Relaxed structures from a DFT study of interstitial F next to interstitial F in In2O3 (Ia-3)

They can include metastable forms, forms that only their symmetry keeps from distorting, and reference structures, such as a clean host or a free molecule. Many lattices were held, and may come from another functional. Learned potentials proposed many of the starting structures, and made any amorphous part.

A supercell with the defect (2 F, 64 In and 96 O atoms, charge -1, net moment 1 μB), relaxed in HSE06:
162
Lattice="0 -10.157 -10.157 0 -10.157 10.157 -10.157 0 10.157" pbc="T T T"
O -0.912 -11.248 -6.505
O -0.993 -8.503 -5.441
In -2.528 -12.397 -5.121
In -5.037 -10.147 -5.105
O -3.669 -8.787 -4.067
O -1.452 -13.907 -4.013
O -4.097 -11.566 -3.746
O -1.316 -11.177 -3.681
O -0.975 -6.442 -3.717
In -0.009 -12.729 -2.845
In -2.865 -10.165 -2.568
In -2.216 -15.259 -2.528
In -2.19 -5.067 -2.545
In -0.008 -17.775 -2.205
In -5.08 -12.694 -2.206
In -0.011 -7.624 -2.215
O -3.751 -14.278 -1.414
O -6.423 -11.129 -1.425
O -1.339 -9.206 -1.438
O -0.96 -3.666 -1.411
O -0.98 -13.829 -1.3
O -4.107 -8.74 -1.338
O -1.433 -16.6 -0.966
O -3.655 -11.507 -0.986
O -1.424 -6.452 -1
In -0.026 -15.249 0.013
In -2.554 -13.045 0.001
In -7.63 -12.357 0.005
In -10.14 -10.163 0.017
In -5.072 -10.157 -0.011
In -0.007 -10.16 0.001
In -2.545 -7.955 -0.005
In -5.082 -5.087 0.018
In -2.542 -2.936 -0.043
O -1.407 -1.413 0.915
O -3.653 -16.612 0.982
O -1.435 -11.502 0.968
O -6.491 -8.809 0.963
O -3.668 -6.424 0.971
O -1.379 -4.216 1.23
O -4.12 -13.817 1.337
O -6.041 -11.573 1.334
O -0.97 -8.735 1.331
O -0.986 -18.928 1.424
O -1.363 -14.267 1.433
O -8.807 -11.134 1.414
O -3.731 -9.189 1.413
O -6.442 -6.05 1.424
O -4.115 -3.662 1.365
In -0.022 -12.696 2.193
In -5.061 -7.605 2.191
In -0.049 -2.563 2.22
In -2.303 -0.111 2.387
In -2.915 -15.218 2.548
In -7.261 -10.152 2.521
In -2.194 -10.147 2.534
In -2.856 -5.017 2.581
In -5.076 -12.679 2.879
In -10.146 -7.606 2.895
In -5.134 -2.578 2.898
F -2.941 -18.719 3.482
O -1.381 -16.206 3.648
O -6.414 -14.235 3.643
O -3.737 -11.107 3.644
O -8.763 -9.17 3.645
O -1.347 -6.119 3.642
F -1.501 -3.498 3.571
O -3.744 -1.059 3.625
O -4.216 -16.515 3.733
O -9.109 -13.77 3.735
O -0.973 -11.566 3.73
O -6.028 -8.722 3.729
O -4.104 -6.492 3.735
O -6.503 -4.124 3.668
O -3.666 -13.846 4.112
O -6.501 -11.482 4.105
O -1.415 -8.83 4.101
O -8.749 -6.413 4.109
O -3.853 -3.741 4.201
In -0.062 -5.02 5.023
In -2.646 -17.323 5.098
In -5.118 -15.187 5.089
In -0.024 -15.225 5.07
In -7.601 -13.043 5.076
In -2.542 -12.329 5.068
In -10.006 -10.249 5.117
In -5.075 -10.15 5.07
In 0 -10.147 5.07
In -7.603 -7.956 5.064
In -2.542 -7.283 5.069
In -5.129 -5.106 5.094
In -7.638 -2.882 5.078
O -1.436 -13.872 6.019
O -3.647 -8.826 6.027
O -6.52 -16.573 6.065
O -8.667 -11.528 6.114
O -6.524 -6.425 6.06
O -6.074 -13.808 6.435
O -4.119 -11.584 6.413
O -9.13 -8.729 6.444
O -0.98 -6.502 6.413
O -6.086 -3.653 6.446
O -6.428 -19.345 6.483
O -3.776 -16.166 6.524
O -8.838 -14.271 6.494
O -1.346 -11.109 6.495
O -6.41 -9.189 6.498
O -3.753 -6.073 6.51
O -8.826 -4.106 6.492
In -5.101 -17.783 7.288
In -0.005 -12.685 7.252
In -5.081 -7.62 7.264
In -7.304 -15.241 7.623
In -2.889 -10.164 7.612
In -7.943 -10.142 7.649
In -7.287 -5.068 7.63
In -5.077 -12.714 7.957
O -8.832 -16.209 8.746
O -3.753 -14.289 8.729
O -6.434 -11.157 8.723
O -8.809 -6.069 8.724
O -6.066 -16.659 8.819
O -9.192 -11.586 8.829
O -1.341 -9.201 8.764
O -4.117 -8.75 8.76
O -6.054 -6.504 8.813
O -9.183 -1.415 8.802
O -8.742 -18.967 9.188
O -6.509 -13.904 9.19
O -3.663 -11.532 9.16
O -8.736 -8.819 9.198
O -6.506 -3.736 9.202
In -5.126 -10.183 10.1
In -2.551 -7.986 10.143
In -10.142 -5.102 10.117
In -7.621 -17.432 10.159
In -7.636 -12.374 10.167
In -7.607 -7.283 10.172
In -5.089 -5.094 10.166
O -8.76 -13.903 11.128
O -6.501 -8.827 11.133
O -8.755 -3.737 11.132
O -3.774 -9.275 11.397
O -9.204 -16.668 11.497
O -6.081 -11.606 11.492
O -9.168 -6.511 11.492
O -8.83 -11.132 11.586
O -6.409 -6.066 11.585
In -5.011 -7.66 12.375
In -7.993 -15.236 12.692
In -7.273 -10.163 12.693
In -7.947 -5.074 12.688
In -10.149 -7.618 13.03
O -8.803 -9.174 13.813
O -9.227 -13.809 13.889
O -6.034 -8.742 13.888
O -6.514 -11.492 14.27
O -8.743 -6.396 14.26
In -7.619 -7.946 15.226
O -8.747 -11.493 16.196
O -9.187 -8.733 16.579
In -7.96 -10.156 17.768
